Relaxed crystal structures

GaGeIr2O8 (Immm), relaxed in r2SCAN:
{"group": "Immm", "cell": {"a": 6.344, "b": 6.305, "c": 6.127}, "sites": [["Ga", "2a", 0, 0, 0], ["Ge", "2c", 0.5, 0.5, 0], ["Ir", "4j", 0.5, 0, 0.2467], ["O", "4e", 0.3057, 0, 0], ["O", "4f", 0.1976, 0.5, 0], ["O", "8l", 0, 0.1908, 0.2576]]}

PbRh4O8 (R-3m), relaxed in r2SCAN:
{"group": "R-3m", "cell": {"a": 6.123, "c": 17.273}, "sites": [["Pb", "3a", 0, 0, 0], ["Rh", "3b", 0, 0, 0.5], ["Rh", "9d", 0.5, 0, 0.5], ["O", "6c", 0, 0, 0.2193], ["O", "18h", 0.4992, 0.5008, 0.7754]]}

LiRh2O4 (P2/m), relaxed in r2SCAN:
{"group": "P2/m", "cell": {"a": 5.284, "b": 3.04, "c": 5.111, "beta": 112.23}, "sites": [["Rh", "1a", 0, 0, 0], ["Rh", "1e", 0.5, 0.5, 0], ["Li", "1f", 0, 0.5, 0.5], ["O", "2m", 0.7494, 0, 0.2184], ["O", "2n", 0.2394, 0.5, 0.2017]]}

AgNi2O4 (P2/m), relaxed in r2SCAN:
{"group": "P2/m", "cell": {"a": 4.866, "b": 2.846, "c": 6.691, "beta": 115.84}, "sites": [["Ni", "1a", 0, 0, 0], ["Ni", "1e", 0.5, 0.5, 0], ["Ag", "1g", 0.5, 0, 0.5], ["O", "2m", 0.4212, 0, 0.1668], ["O", "2n", 0.9327, 0.5, 0.1571]]}

AgNi2O4 (P2/m), relaxed in r2SCAN:
{"group": "P2/m", "cell": {"a": 5.009, "b": 2.796, "c": 5.92, "beta": 96.85}, "sites": [["Ag", "1a", 0, 0, 0], ["Ni", "1f", 0, 0.5, 0.5], ["Ni", "1g", 0.5, 0, 0.5], ["O", "2m", 0.1592, 0, 0.6775], ["O", "2n", 0.3028, 0.5, 0.3467]]}

LiRh2O4 (P21/c), relaxed in r2SCAN:
{"group": "P2_1/c", "cell": {"a": 3.075, "b": 10.51, "c": 8.904, "beta": 90.13}, "sites": [["Li", "4e", 0.0998, 0.161, 0.2594], ["Rh", "4e", 0.2508, 0.6199, 0.5521], ["Rh", "4e", 0.2525, 0.1006, 0.5912], ["O", "4e", 0.2474, 0.7106, 0.9605], ["O", "4e", 0.248, 0.0243, 0.3828], ["O", "4e", 0.249, 0.1659, 0.8074], ["O", "4e", 0.2508, 0.0701, 0.0851]]}

LiRh2O4 (Pmn21), relaxed in r2SCAN:
{"group": "Pmn2_1", "cell": {"a": 3.068, "b": 9.661, "c": 4.857}, "sites": [["Li", "2a", 0, 0.2201, 0.92], ["Rh", "2a", 0, 0.8877, 0.9811], ["Rh", "2a", 0, 0.3914, 0.5015], ["O", "2a", 0, 0.0424, 0.7094], ["O", "2a", 0, 0.5365, 0.7881], ["O", "2a", 0, 0.7089, 0.2061], ["O", "2a", 0, 0.2103, 0.2899]]}
